Relaxed surfaces of Ba4Ag3Mn2O4Se4 (Ibam)

Miller indices refer to the conventional cell with roughly a = 5.9 Å, b = 11.9 Å, c = 19.9 Å. A slab's termination, or an adsorbate's site, needn't be the most stable one. Unless it was free, the lattice is the bulk crystal's, which may come from another functional.

A (001) slab (12 Ag, 16 Ba, 8 Mn, 16 O and 16 Se atoms), relaxed in r2SCAN:
68
Lattice="5.9499 0 0 0 11.8888 0 0 0 35.5704" pbc="T T F"
Se 4.54 10.505 6.773
Ag 0.071 8.948 8.001
Ag 3.04 9.101 8.128
Ag 0.097 11.857 8.194
Se 1.559 7.549 9.461
Se 1.46 1.364 9.735
Se 4.429 4.474 10.023
Ba 4.411 1.443 10.935
Ba 1.45 4.457 10.85
Ba 4.507 7.444 11.028
Ba 1.495 10.384 11.155
Mn 4.399 4.399 12.6
Mn 1.427 1.473 12.761
O 0.013 2.862 12.813
O 2.825 2.86 12.791
O 0.141 6.082 12.813
O 2.916 6.051 12.83
O 2.981 8.891 12.845
O 5.934 11.883 12.846
O 2.877 0.032 12.853
Mn 1.523 7.433 12.89
O 0.099 8.866 12.855
Mn 4.465 10.396 13.119
Ba 4.413 1.532 14.649
Ba 1.451 4.431 14.591
Ba 4.486 7.359 14.688
Ba 1.489 10.423 14.753
Se 4.453 10.406 15.932
Se 4.438 4.455 16.05
Se 1.488 7.411 16.027
Se 1.454 1.476 16.091
Ag 2.974 2.886 17.788
Ag 0.002 3.04 17.791
Ag 2.937 5.92 17.776
Ag 5.949 8.83 17.78
Ag 2.977 8.984 17.776
Ag 5.913 11.864 17.791
Se 4.463 1.467 19.54
Se 4.429 7.421 19.476
Se 1.463 10.4 19.518
Se 1.478 4.461 19.635
Ba 4.463 4.479 20.814
Ba 1.511 1.415 20.879
Ba 1.437 7.476 20.919
Ba 4.426 10.375 20.976
Mn 1.489 4.452 22.449
O 5.891 0.107 22.738
Mn 4.497 1.489 22.677
O 0.006 2.947 22.723
O 3.074 2.922 22.712
O 2.958 5.938 22.721
O 5.851 5.976 22.714
O 3.116 0.138 22.754
Mn 4.402 7.417 22.806
O 2.987 8.806 22.755
O 5.799 8.804 22.776
Mn 1.424 10.343 22.967
Ba 4.469 4.44 24.412
Ba 1.532 1.5 24.539
Ba 1.435 7.387 24.633
Ba 4.425 10.401 24.717
Se 1.454 10.418 25.545
Se 4.435 7.308 25.832
Se 4.534 1.605 26.107
Ag 0.064 3.156 27.44
Ag 3.072 5.913 27.374
Ag 3.045 3.004 27.566
Se 1.565 4.561 28.795

A (001) slab (12 Ag, 16 Ba, 8 Mn, 16 O and 16 Se atoms, net moment 2 μB), relaxed in r2SCAN with the first 34 atoms held:
68
Lattice="5.9499 0 0 0 11.8888 0 0 0 33.817" pbc="T T F"
O 0 0 12.843
O 2.975 0 12.843
Mn 1.473 1.491 12.843
O 2.949 2.966 12.843
O 5.924 2.978 12.843
Mn 4.448 4.454 12.843
O 0 5.944 12.843
O 2.975 5.944 12.843
Mn 1.502 7.435 12.843
O 0.026 8.911 12.843
O 3.001 8.923 12.843
Mn 4.477 10.398 12.843
Ba 4.447 1.485 14.685
Ba 1.472 4.459 14.685
Ba 4.478 7.43 14.685
Ba 1.503 10.404 14.685
Se 1.483 1.476 16.032
Se 4.458 4.469 16.032
Se 1.492 7.42 16.032
Se 4.467 10.413 16.032
Ag 0 0 17.785
Ag 2.975 2.903 17.785
Ag 0 3.041 17.785
Ag 2.975 5.944 17.785
Ag 0 8.848 17.785
Ag 2.975 8.986 17.785
Se 4.467 1.476 19.538
Se 1.492 4.469 19.538
Se 4.458 7.42 19.538
Se 1.483 10.413 19.538
Ba 1.503 1.485 20.886
Ba 4.478 4.459 20.886
Ba 1.472 7.43 20.886
Ba 4.447 10.404 20.886
Ag 5.852 2.886 7.867
Ag 2.877 3.058 7.867
Ag 3.073 8.831 7.867
Ag 0.098 9.002 7.867
Ag 0 0 7.959
Ag 2.975 5.944 7.959
Se 1.52 1.477 9.523
Se 4.495 4.467 9.523
Se 1.455 7.422 9.523
Se 4.43 10.412 9.523
Ba 4.451 1.486 11.084
Ba 1.476 4.459 11.084
Ba 4.473 7.43 11.084
Ba 1.498 10.403 11.084
O 0 0 22.698
O 2.975 0 22.686
O 3.324 2.752 22.715
O 0.349 3.192 22.715
O 0 5.944 22.686
O 2.975 5.944 22.698
O 5.6 8.696 22.715
O 2.626 9.137 22.715
Mn 4.446 1.327 22.936
Mn 1.471 4.617 22.936
Mn 4.479 7.271 22.936
Mn 1.504 10.562 22.936
Ba 1.544 1.572 24.62
Ba 4.519 4.372 24.62
Ba 1.431 7.517 24.62
Ba 4.406 10.316 24.62
Se 4.524 1.414 25.475
Se 1.549 4.53 25.475
Se 4.401 7.359 25.475
Se 1.426 10.475 25.475

A (010) slab (12 Ag, 16 Ba, 8 Mn, 16 O and 16 Se atoms), relaxed in r2SCAN:
68
Lattice="5.9499 0 0 0 19.7704 0 0 0 27.7009" pbc="T T F"
O 2.964 0 8.402
O 5.941 9.885 8.402
Ba 1.539 1.912 9.21
Ba 4.515 7.973 9.209
Ba 4.515 11.797 9.209
Ba 1.539 17.859 9.21
Se 4.487 3.105 9.27
Se 1.513 6.78 9.269
Se 1.513 12.99 9.269
Se 4.487 16.665 9.27
Mn 4.259 0 9.656
Mn 1.285 9.885 9.656
Ag 0.005 4.944 10.522
Ag 2.98 4.942 10.521
Ag 0.005 14.826 10.522
Ag 2.98 14.829 10.521
O 0.004 0 10.696
O 2.981 9.885 10.696
O 2.954 0 11.093
O 5.93 9.885 11.093
Se 1.512 3.229 12.301
Se 4.487 6.657 12.301
Se 4.487 13.114 12.301
Se 1.512 16.542 12.301
Mn 1.469 0 12.395
Ba 4.485 1.872 12.36
Ba 1.51 8.013 12.361
Mn 4.445 9.885 12.394
Ba 1.51 11.757 12.361
Ba 4.485 17.898 12.36
O 5.913 0 13.765
O 2.939 9.885 13.765
O 2.938 0 13.935
Ag 0.028 4.943 13.85
Ag 3.003 4.943 13.851
O 5.914 9.885 13.936
Ag 0.028 14.828 13.85
Ag 3.003 14.828 13.851
Mn 4.444 0 15.306
Ba 1.51 1.872 15.34
Ba 4.485 8.013 15.34
Mn 1.47 9.885 15.307
Ba 4.485 11.757 15.34
Ba 1.51 17.898 15.34
Se 4.487 3.229 15.399
Se 1.512 6.657 15.4
Se 1.512 13.114 15.4
Se 4.487 16.542 15.399
O 5.929 0 16.608
O 2.955 9.885 16.608
O 2.979 0 17.005
O 0.006 9.885 17.005
Ag 0.005 4.942 17.18
Ag 2.98 4.944 17.179
Ag 0.005 14.829 17.18
Ag 2.98 14.826 17.179
Mn 1.284 0 18.045
Mn 4.26 9.885 18.045
Se 1.513 3.105 18.431
Se 4.488 6.78 18.431
Se 4.488 12.99 18.431
Se 1.513 16.665 18.431
Ba 4.514 1.912 18.491
Ba 1.54 7.973 18.492
Ba 1.54 11.797 18.492
Ba 4.514 17.859 18.491
O 5.939 0 19.299
O 2.966 9.885 19.299
